Relaxed structures from a DFT study of Co on B's site in BAs (F-43m)

They can include metastable forms and reference structures, such as a clean host or a free molecule. Learned potentials proposed many of the starting structures, and made any amorphous part.

A periodic cell (As128B127Co, charge -1, net moment 3 μB), relaxed in DD-r2SCAN (10.7% exact exchange):
256
Lattice="-9.5466 9.5466 9.5466 9.5466 -9.5466 9.5466 9.5466 9.5466 -9.5466" pbc="T T T"
As 8.256 8.256 -8.256
B 9.529 7.124 -7.124
B 7.123 9.53 -7.124
As 8.352 5.939 -5.939
As 5.939 8.353 -5.939
B 4.769 4.769 -4.769
B 9.542 4.755 -4.755
B 7.154 7.155 -4.766
B 4.754 9.542 -4.755
As 3.576 3.576 -3.576
As 8.352 3.569 -3.569
As 13.121 3.583 -3.583
As 5.963 5.963 -3.574
As 10.737 5.966 -3.579
As 3.568 8.353 -3.569
As 8.352 8.352 -3.58
As 5.965 10.737 -3.579
As 3.583 13.121 -3.583
B 4.771 2.383 -2.382
B 9.545 2.38 -2.38
B 14.312 2.392 -2.392
B 2.382 4.772 -2.382
B 7.159 4.77 -2.383
B 11.929 4.777 -2.387
B 4.77 7.16 -2.383
B 9.545 7.16 -2.386
B 2.38 9.546 -2.38
B 7.16 9.545 -2.386
B 4.776 11.929 -2.387
B 2.391 14.313 -2.392
As 3.576 1.191 -1.19
As 8.352 1.19 -1.19
As 13.127 1.194 -1.194
As 1.19 3.576 -1.19
As 5.966 3.581 -1.191
As 10.739 3.579 -1.193
As 3.58 5.967 -1.191
As 8.353 5.967 -1.193
As 1.19 8.353 -1.19
As 5.967 8.354 -1.193
As 3.579 10.739 -1.193
As 1.194 13.127 -1.194
Co 0 0 0
B 4.773 0 0
B 9.546 0 0
B 14.319 0 0
B 2.422 2.423 0.017
B 7.159 2.386 0.001
B 11.933 2.386 -0.001
B -0.001 4.774 0
B 4.791 4.792 0.005
B 9.546 4.773 0
B 2.386 7.16 0.002
B 7.166 7.166 0.001
B -0.001 9.547 0
B 4.773 9.547 0
B 2.386 11.933 -0.001
B -0.001 14.32 0
As 3.576 -1.19 1.191
As 8.352 -1.191 1.191
As 13.127 -1.194 1.195
As 5.966 1.194 1.195
As 10.74 1.19 1.191
As 15.517 1.191 1.191
As -1.191 3.576 1.191
As 3.607 3.607 1.194
As 8.353 3.579 1.193
As 13.126 3.581 1.191
As 1.194 5.966 1.195
As 5.977 5.978 1.194
As 10.739 5.967 1.193
As -1.191 8.353 1.191
As 3.579 8.354 1.193
As 8.356 8.356 1.194
As 1.19 10.74 1.191
As 5.967 10.739 1.193
As -1.195 13.127 1.195
As 3.58 13.126 1.191
As 1.19 15.517 1.191
As 1.29 1.29 1.291
B 4.771 -2.383 2.383
B 9.545 -2.38 2.381
B 14.312 -2.392 2.392
B 2.422 0.017 2.423
B 7.159 0.001 2.387
B 11.933 -0.001 2.387
B 0.016 2.423 2.423
B 4.78 2.392 2.392
B 9.547 2.38 2.38
B 14.321 2.383 2.383
B -2.383 4.772 2.383
B 2.391 4.78 2.392
B 7.163 4.776 2.387
B 11.933 4.77 2.383
B 0.001 7.16 2.387
B 4.776 7.164 2.387
B 9.547 7.16 2.387
B -2.381 9.546 2.381
B 2.38 9.548 2.381
B 7.16 9.548 2.387
B -0.002 11.933 2.387
B 4.77 11.934 2.383
B -2.393 14.313 2.392
B 2.382 14.321 2.383
As 3.576 -3.576 3.576
As 8.352 -3.569 3.569
As 13.121 -3.583 3.584
As 1.19 -1.19 3.576
As 5.966 -1.191 3.581
As 10.739 -1.193 3.58
As -1.191 1.191 3.576
As 3.607 1.194 3.608
As 8.353 1.193 3.58
As 13.126 1.191 3.581
As -3.577 3.576 3.576
As 1.193 3.607 3.608
As 5.972 3.583 3.584
As 10.74 3.569 3.569
As -1.191 5.967 3.581
As 3.583 5.972 3.584
As 8.355 5.966 3.58
As -3.57 8.353 3.569
As 1.192 8.354 3.58
As 5.965 8.356 3.58
As -1.194 10.739 3.58
As 3.568 10.74 3.569
As -3.584 13.121 3.584
As 1.19 13.126 3.581
B 4.769 -4.769 4.77
B 9.542 -4.755 4.755
B 2.382 -2.382 4.772
B 7.159 -2.383 4.77
B 11.929 -2.387 4.777
B -0.001 0 4.774
B 4.791 0.004 4.792
B 9.546 0 4.774
B -2.383 2.383 4.772
B 2.391 2.392 4.781
B 7.163 2.387 4.777
B 11.933 2.383 4.77
B -4.77 4.769 4.77
B 0.004 4.792 4.792
B 4.777 4.777 4.777
B 9.55 4.755 4.755
B -2.384 7.16 4.77
B 2.386 7.164 4.777
B 7.164 7.164 4.775
B -4.755 9.542 4.755
B -0.001 9.547 4.774
B 4.754 9.551 4.755
B -2.388 11.93 4.777
B 2.382 11.934 4.77
As 8.352 -5.939 5.94
As 10.74 5.939 5.94
As -5.94 8.353 5.94
As 5.939 10.74 5.94
As 5.963 -3.575 5.963
As 10.737 -3.58 5.966
As 3.58 -1.191 5.967
As 8.353 -1.193 5.967
As 1.194 1.194 5.966
As 5.977 1.194 5.978
As 10.739 1.193 5.967
As -1.191 3.581 5.967
As 3.583 3.583 5.972
As 8.355 3.58 5.966
As -3.575 5.963 5.963
As 1.193 5.978 5.978
As 5.97 5.971 5.971
As -1.193 8.354 5.967
As 3.579 8.356 5.966
As 8.356 8.356 5.971
As -3.58 10.737 5.966
As 1.192 10.74 5.967
B 9.529 -7.124 7.124
B 9.563 7.124 7.124
B -7.124 9.53 7.124
B 7.123 9.564 7.124
B 7.154 -4.766 7.155
B 4.77 -2.383 7.16
B 9.545 -2.387 7.161
B 2.386 0.001 7.16
B 7.166 0.001 7.167
B 0.001 2.386 7.16
B 4.776 2.387 7.164
B 9.547 2.387 7.161
B -2.383 4.77 7.16
B 2.386 4.777 7.164
B 7.164 4.775 7.164
B -4.767 7.155 7.155
B 0 7.166 7.167
B 4.774 7.164 7.164
B -2.387 9.545 7.16
B 2.386 9.548 7.161
As 8.256 -8.256 8.257
As -8.257 8.256 8.256
As 5.939 -5.939 8.353
As 3.568 -3.569 8.353
As 8.352 -3.581 8.353
As 1.19 -1.19 8.353
As 5.967 -1.193 8.354
As -1.191 1.19 8.353
As 3.579 1.193 8.354
As 8.356 1.194 8.356
As -3.57 3.569 8.353
As 1.192 3.579 8.354
As 5.965 3.58 8.356
As -5.94 5.939 8.353
As -1.193 5.967 8.354
As 3.579 5.966 8.356
As 8.356 5.97 8.356
As -3.581 8.352 8.352
As 1.193 8.356 8.356
As 5.97 8.356 8.356
B 7.123 -7.124 9.53
B 4.754 -4.755 9.543
B 2.38 -2.38 9.546
B 7.16 -2.387 9.546
B -0.001 0 9.547
B 4.773 0 9.547
B -2.381 2.38 9.546
B 2.38 2.38 9.548
B 7.16 2.387 9.548
B -4.755 4.755 9.543
B -0.001 4.773 9.547
B -7.124 7.124 9.53
B -2.387 7.16 9.546
B 2.386 7.16 9.548
B 4.754 4.755 9.551
B 7.123 7.124 9.564
As 5.965 -3.58 10.738
As 3.579 -1.193 10.74
As 1.19 1.19 10.741
As 5.967 1.193 10.74
As -1.193 3.579 10.74
As 3.568 3.569 10.74
As 5.939 5.939 10.74
As -3.58 5.966 10.738
As 1.192 5.967 10.74
B 4.776 -2.387 11.93
B 2.386 -0.001 11.934
B -0.002 2.386 11.934
B 4.77 2.383 11.934
B -2.388 4.776 11.93
B 2.382 4.77 11.934
As 3.583 -3.583 13.121
As 1.194 -1.194 13.127
As -1.195 1.194 13.127
As 3.58 1.191 13.126
As -3.584 3.583 13.121
As 1.19 3.581 13.127
B 2.391 -2.392 14.313
B -0.001 0 14.32
B -2.393 2.392 14.313
B 2.382 2.382 14.322
As 1.19 1.19 15.517

A periodic cell (As128B127Co, net moment 2 μB), relaxed in r2SCAN:
256
Lattice="-9.569 9.569 9.569 9.569 -9.569 9.569 9.569 9.569 -9.569" pbc="T T T"
B 4.782 4.782 -4.782
B 7.174 7.175 -4.788
As 3.587 3.587 -3.583
As 8.372 3.584 -3.585
As 13.149 3.593 -3.591
As 5.979 5.98 -3.588
As 10.761 5.984 -3.594
As 3.583 8.373 -3.585
As 8.373 8.373 -3.595
As 5.983 10.762 -3.594
As 3.593 13.15 -3.591
B 4.791 2.394 -2.39
B 9.569 2.391 -2.39
B 14.342 2.4 -2.392
B 2.394 4.792 -2.39
B 7.18 4.787 -2.393
B 11.955 4.79 -2.394
B 4.786 7.18 -2.393
B 9.568 7.179 -2.396
B 2.39 9.569 -2.39
B 7.179 9.568 -2.396
B 4.79 11.956 -2.394
B 2.4 14.342 -2.392
As 3.6 1.201 -1.192
As 8.373 1.196 -1.195
As 13.151 1.199 -1.196
As 1.2 3.6 -1.192
As 5.987 3.594 -1.195
As 10.762 3.592 -1.197
As 3.594 5.987 -1.195
As 8.375 5.985 -1.197
As 1.196 8.374 -1.195
As 5.984 8.375 -1.197
As 3.591 10.763 -1.197
As 1.198 13.152 -1.196
Co -0.001 0 0
B 4.793 0 0
B 9.568 0 0
B 14.344 0 0
B 2.449 2.45 0.003
B 7.18 2.395 0.001
B 11.957 2.395 0
B -0.001 4.793 0
B 4.81 4.81 0
B 9.568 4.788 0
B 2.395 7.18 0.001
B 7.185 7.186 0
B -0.001 9.569 0
B 4.788 9.569 0
B 2.395 11.957 0
B -0.001 14.344 0
As 8.373 -1.196 1.195
As 5.986 1.199 1.197
As 10.763 1.196 1.195
As 15.537 1.201 1.192
As 1.303 1.304 1.237
As 3.627 3.628 1.198
As 8.375 3.592 1.197
As 13.15 3.594 1.196
As 1.198 5.986 1.197
As 5.996 5.996 1.198
As 10.762 5.985 1.198
As -1.197 8.374 1.195
As 3.591 8.375 1.197
As 8.376 8.377 1.199
As 1.196 10.764 1.195
As 5.984 10.763 1.198
As 3.594 13.15 1.196
As 1.2 15.537 1.192
B 9.569 -2.391 2.39
B 2.419 0.006 2.397
B 7.179 0.001 2.392
B 11.958 -0.001 2.392
B 16.718 -0.006 2.397
B 0.005 2.419 2.397
B 4.795 2.4 2.393
B 9.568 2.391 2.39
B 14.346 2.394 2.391
B 2.4 4.795 2.393
B 7.182 4.79 2.395
B 11.957 4.787 2.394
B 0 7.18 2.392
B 4.79 7.182 2.395
B 9.569 7.179 2.397
B -2.391 9.569 2.39
B 2.39 9.569 2.39
B 7.179 9.57 2.397
B -0.001 11.958 2.392
B 4.786 11.957 2.394
B 2.394 14.346 2.391
B -0.006 16.719 2.397
As 8.372 -3.584 3.585
As 13.149 -3.593 3.592
As 1.19 -1.191 3.57
As 5.984 -1.195 3.588
As 10.763 -1.196 3.588
As 15.529 -1.201 3.597
As -1.191 1.191 3.57
As 3.608 1.201 3.597
As 8.374 1.196 3.588
As 13.153 1.195 3.588
As 1.2 3.608 3.597
As 5.987 3.593 3.592
As 10.765 3.584 3.585
As -1.196 5.984 3.588
As 3.593 5.988 3.592
As 8.375 5.984 3.595
As -3.584 8.373 3.585
As 1.195 8.374 3.588
As 5.983 8.376 3.595
As -1.197 10.764 3.588
As 3.583 10.765 3.585
As -3.594 13.15 3.592
As 1.195 13.154 3.588
As -1.201 15.53 3.597
B 4.782 -4.782 4.783
B 9.568 -4.774 4.779
B 2.387 -2.388 4.774
B 7.177 -2.39 4.784
B 11.958 -2.391 4.786
B -0.001 0 4.775
B 4.795 0.001 4.79
B 9.568 0 4.785
B 14.342 -0.001 4.79
B -2.388 2.388 4.774
B 2.394 2.394 4.781
B 7.179 2.391 4.786
B 11.96 2.39 4.784
B -4.783 4.782 4.783
B 0 4.795 4.79
B 4.786 4.787 4.786
B 9.569 4.774 4.779
B -2.39 7.178 4.784
B 2.391 7.179 4.786
B 7.181 7.181 4.796
B -4.774 9.568 4.779
B -0.001 9.569 4.785
B 4.773 9.569 4.779
B -2.392 11.959 4.786
B 2.389 11.96 4.784
B -0.001 14.343 4.79
As 8.368 -5.961 5.972
As 5.975 -3.581 5.978
As 10.764 -3.585 5.982
As 3.585 -1.193 5.975
As 8.372 -1.195 5.981
As 1.195 1.196 5.974
As 5.985 1.196 5.984
As 10.764 1.195 5.981
As -1.194 3.585 5.975
As 3.589 3.589 5.981
As 8.373 3.585 5.981
As -3.582 5.976 5.978
As 1.196 5.985 5.984
As 5.981 5.982 5.986
As 10.769 5.961 5.972
As -5.961 8.368 5.972
As -1.195 8.373 5.981
As 3.584 8.374 5.982
As 8.378 8.378 5.999
As -3.585 10.764 5.982
As 1.194 10.765 5.981
As 5.96 10.77 5.972
B 9.563 -7.15 7.173
B 7.168 -4.774 7.177
B 4.778 -2.387 7.175
B 9.568 -2.389 7.178
B 2.389 0.001 7.173
B 7.178 0 7.179
B 0 2.39 7.173
B 4.782 2.388 7.176
B 9.569 2.389 7.178
B -2.387 4.779 7.175
B 2.388 4.782 7.176
B 7.174 4.777 7.179
B 9.574 7.15 7.172
B -4.774 7.169 7.177
B -0.001 7.178 7.179
B 4.777 7.174 7.179
B -7.151 9.563 7.173
B -2.39 9.568 7.178
B 2.389 9.57 7.178
B 7.149 9.575 7.172
As 8.264 -8.265 8.332
As -8.266 8.265 8.332
As 5.941 -5.941 8.372
As 3.572 -3.573 8.372
As 8.37 -3.583 8.373
As 1.191 -1.192 8.371
As 5.977 -1.194 8.372
As -1.193 1.192 8.371
As 3.584 1.194 8.372
As 8.372 1.195 8.374
As -3.573 3.573 8.372
As 1.193 3.584 8.372
As 5.974 3.582 8.374
As -5.942 5.941 8.372
As -1.194 5.977 8.372
As 3.581 5.975 8.374
As 8.367 5.968 8.377
As -3.583 8.37 8.373
As 1.194 8.373 8.374
As 5.968 8.368 8.377
B 7.118 -7.119 9.567
B 4.758 -4.759 9.569
B 2.382 -2.383 9.569
B 7.173 -2.388 9.569
B -0.001 0 9.569
B 4.78 0 9.569
B -2.384 2.383 9.569
B 2.382 2.383 9.569
B 7.173 2.388 9.57
B -4.759 4.759 9.569
B -0.001 4.781 9.569
B 4.758 4.759 9.569
B -7.12 7.119 9.567
B 7.119 7.119 9.572
B -2.389 7.174 9.569
B 2.388 7.174 9.57
As 8.367 -5.968 10.761
As 5.974 -3.582 10.765
As 3.584 -1.194 10.767
As 1.191 1.192 10.768
As 5.977 1.194 10.766
As -1.194 3.584 10.767
As 3.572 3.573 10.767
As 8.37 3.583 10.766
As 5.941 5.941 10.767
As -3.582 5.975 10.765
As 1.193 5.977 10.766
As 8.264 8.265 10.806
As -5.969 8.368 10.761
As 3.582 8.37 10.766
B 7.174 -4.777 11.96
B 4.782 -2.389 11.963
B 2.389 -0.001 11.966
B -0.001 2.39 11.966
B 4.778 2.387 11.964
B -2.389 4.782 11.963
B 2.386 4.779 11.964
B 7.168 4.774 11.962
B -4.778 7.174 11.96
B 4.773 7.169 11.962
As 5.981 -5.982 13.153
As 3.589 -3.589 13.158
As 1.195 -1.196 13.165
As -1.196 1.196 13.165
As 3.585 1.193 13.164
As -3.59 3.589 13.158
As 1.192 3.585 13.164
As -5.982 5.982 13.153
B 2.394 -2.394 14.357
B -0.001 0 14.364
B -2.395 2.394 14.357
B 2.387 2.388 14.365
As 1.19 1.191 15.568

A periodic cell (As128B127Co, charge -1, net moment 3 μB), relaxed in r2SCAN:
256
Lattice="-9.569 9.569 9.569 9.569 -9.569 9.569 9.569 9.569 -9.569" pbc="T T T"
As 8.284 8.284 -8.284
B 9.552 7.143 -7.143
B 7.143 9.552 -7.143
As 8.372 5.955 -5.955
As 5.955 8.372 -5.955
B 4.78 4.781 -4.78
B 9.564 4.767 -4.767
B 7.171 7.172 -4.778
B 4.766 9.565 -4.767
As 3.584 3.584 -3.584
As 8.372 3.578 -3.578
As 13.152 3.592 -3.591
As 5.977 5.977 -3.583
As 10.762 5.98 -3.588
As 3.577 8.373 -3.578
As 8.371 8.372 -3.589
As 5.979 10.763 -3.588
As 3.591 13.152 -3.591
B 4.782 2.388 -2.388
B 9.567 2.386 -2.386
B 14.346 2.397 -2.397
B 2.387 4.783 -2.388
B 7.176 4.781 -2.388
B 11.957 4.788 -2.392
B 4.781 7.176 -2.388
B 9.567 7.177 -2.392
B 2.386 9.568 -2.386
B 7.177 9.568 -2.392
B 4.787 11.958 -2.392
B 2.397 14.347 -2.397
As 3.583 1.193 -1.193
As 8.372 1.193 -1.193
As 13.158 1.197 -1.197
As 1.193 3.584 -1.193
As 5.98 3.589 -1.193
As 10.764 3.588 -1.196
As 3.588 5.981 -1.193
As 8.373 5.981 -1.195
As 1.193 8.372 -1.193
As 5.981 8.373 -1.195
As 3.587 10.765 -1.196
As 1.197 13.158 -1.197
Co -0.001 0 0
B 4.784 0 0
B 9.568 0 0
B 14.353 0 0
B 2.425 2.425 0.017
B 7.176 2.392 0.002
B 11.961 2.392 -0.001
B -0.001 4.784 0
B 4.801 4.802 0.005
B 9.568 4.784 0
B 2.391 7.177 0.002
B 7.182 7.183 0.001
B -0.001 9.569 0
B 4.784 9.569 0
B 2.391 11.961 -0.001
B -0.001 14.354 0
As 3.583 -1.193 1.194
As 8.372 -1.193 1.194
As 13.158 -1.197 1.197
As 5.979 1.197 1.197
As 10.765 1.193 1.194
As 15.553 1.193 1.193
As -1.194 3.584 1.194
As 3.613 3.614 1.197
As 8.373 3.588 1.196
As 13.157 3.589 1.194
As 1.197 5.98 1.197
As 5.99 5.991 1.197
As 10.764 5.981 1.196
As -1.194 8.372 1.194
As 3.587 8.373 1.196
As 8.375 8.376 1.197
As 1.193 10.766 1.194
As 5.981 10.765 1.196
As -1.198 13.158 1.197
As 3.588 13.157 1.194
As 1.193 15.554 1.194
As 1.284 1.284 1.285
B 4.782 -2.388 2.388
B 9.567 -2.386 2.386
B 14.346 -2.397 2.398
B 2.425 0.017 2.426
B 7.176 0.001 2.392
B 11.961 -0.001 2.392
B 0.016 2.426 2.426
B 4.79 2.397 2.398
B 9.569 2.386 2.386
B 14.355 2.388 2.388
B -2.389 4.783 2.388
B 2.397 4.791 2.398
B 7.18 4.788 2.393
B 11.961 4.781 2.389
B 0.001 7.177 2.392
B 4.787 7.18 2.393
B 9.57 7.177 2.393
B -2.387 9.568 2.386
B 2.386 9.57 2.386
B 7.177 9.57 2.393
B -0.002 11.961 2.392
B 4.781 11.962 2.389
B -2.398 14.347 2.398
B 2.387 14.355 2.388
As 3.584 -3.584 3.585
As 8.372 -3.578 3.578
As 13.152 -3.592 3.592
As 1.193 -1.193 3.584
As 5.98 -1.194 3.589
As 10.764 -1.196 3.588
As -1.194 1.193 3.584
As 3.613 1.197 3.614
As 8.373 1.196 3.588
As 13.157 1.194 3.589
As -3.585 3.584 3.585
As 1.196 3.614 3.614
As 5.985 3.592 3.592
As 10.765 3.578 3.578
As -1.194 5.981 3.589
As 3.591 5.986 3.592
As 8.375 5.98 3.589
As -3.579 8.373 3.578
As 1.195 8.373 3.588
As 5.979 8.375 3.588
As -1.196 10.765 3.588
As 3.577 10.765 3.578
As -3.592 13.152 3.592
As 1.193 13.157 3.589
B 4.78 -4.781 4.781
B 9.564 -4.767 4.767
B 2.387 -2.388 4.783
B 7.176 -2.389 4.782
B 11.957 -2.393 4.788
B -0.001 0 4.785
B 4.801 0.004 4.802
B 9.568 0 4.785
B -2.389 2.388 4.783
B 2.397 2.397 4.791
B 7.18 2.393 4.788
B 11.961 2.389 4.782
B -4.781 4.781 4.781
B 0.004 4.802 4.802
B 4.788 4.788 4.789
B 9.573 4.767 4.767
B -2.389 7.176 4.782
B 2.392 7.18 4.788
B 7.18 7.181 4.786
B -4.768 9.565 4.767
B -0.001 9.569 4.785
B 4.766 9.573 4.767
B -2.393 11.958 4.788
B 2.388 11.962 4.782
As 8.372 -5.955 5.955
As 5.977 -3.583 5.978
As 10.762 -3.588 5.98
As 3.588 -1.194 5.981
As 8.373 -1.196 5.981
As 1.197 1.197 5.98
As 5.99 1.196 5.991
As 10.764 1.196 5.981
As -1.194 3.589 5.981
As 3.591 3.592 5.986
As 8.375 3.588 5.98
As -3.584 5.977 5.978
As 1.196 5.991 5.991
As 5.984 5.985 5.985
As 10.765 5.955 5.955
As -5.956 8.372 5.955
As -1.196 8.373 5.981
As 3.588 8.375 5.98
As 8.375 8.376 5.985
As -3.589 10.763 5.98
As 1.195 10.765 5.981
As 5.955 10.766 5.955
B 9.552 -7.143 7.144
B 9.585 7.143 7.144
B -7.144 9.552 7.144
B 7.143 9.586 7.144
B 7.171 -4.778 7.172
B 4.781 -2.389 7.177
B 9.567 -2.392 7.177
B 2.391 0.001 7.177
B 7.182 0.001 7.183
B 0.001 2.392 7.177
B 4.787 2.393 7.181
B 9.57 2.392 7.177
B -2.389 4.781 7.177
B 2.392 4.788 7.181
B 7.18 4.786 7.181
B -4.778 7.172 7.172
B 0 7.183 7.183
B 4.786 7.181 7.181
B -2.393 9.568 7.177
B 2.392 9.57 7.177
As 8.284 -8.284 8.285
As -8.285 8.284 8.285
As 5.955 -5.955 8.373
As 3.577 -3.578 8.373
As 8.371 -3.589 8.372
As 1.193 -1.193 8.372
As 5.981 -1.196 8.373
As -1.194 1.193 8.372
As 3.587 1.196 8.374
As 8.375 1.197 8.376
As -3.579 3.578 8.373
As 1.195 3.588 8.374
As 5.979 3.588 8.376
As -5.956 5.955 8.373
As -1.196 5.981 8.373
As 3.588 5.98 8.376
As 8.375 5.985 8.376
As -3.59 8.372 8.372
As 1.196 8.376 8.376
As 5.984 8.376 8.376
B 7.143 -7.143 9.553
B 4.766 -4.767 9.565
B 2.386 -2.386 9.568
B 7.177 -2.392 9.568
B -0.001 0 9.569
B 4.784 0 9.569
B -2.387 2.386 9.568
B 2.386 2.386 9.57
B 7.177 2.392 9.571
B -4.768 4.767 9.565
B -0.001 4.784 9.569
B 4.766 4.767 9.574
B -7.144 7.143 9.553
B 7.143 7.143 9.586
B -2.393 7.177 9.568
B 2.392 7.177 9.571
As 5.979 -3.588 10.763
As 3.587 -1.196 10.765
As 1.193 1.193 10.766
As 5.981 1.196 10.765
As -1.196 3.588 10.765
As 3.577 3.578 10.766
As -3.589 5.98 10.763
As 1.195 5.981 10.765
As 5.955 5.955 10.766
B 4.787 -2.393 11.958
B 2.391 -0.001 11.962
B -0.002 2.392 11.962
B 4.781 2.389 11.962
B -2.393 4.788 11.958
B 2.388 4.781 11.962
As 3.591 -3.592 13.152
As 1.196 -1.197 13.158
As -1.198 1.197 13.158
As 3.588 1.194 13.157
As -3.592 3.592 13.152
As 1.193 3.589 13.157
B 2.397 -2.397 14.347
B -2.398 2.397 14.347
B -0.001 0 14.354
B 2.387 2.388 14.355
As 1.193 1.193 15.554
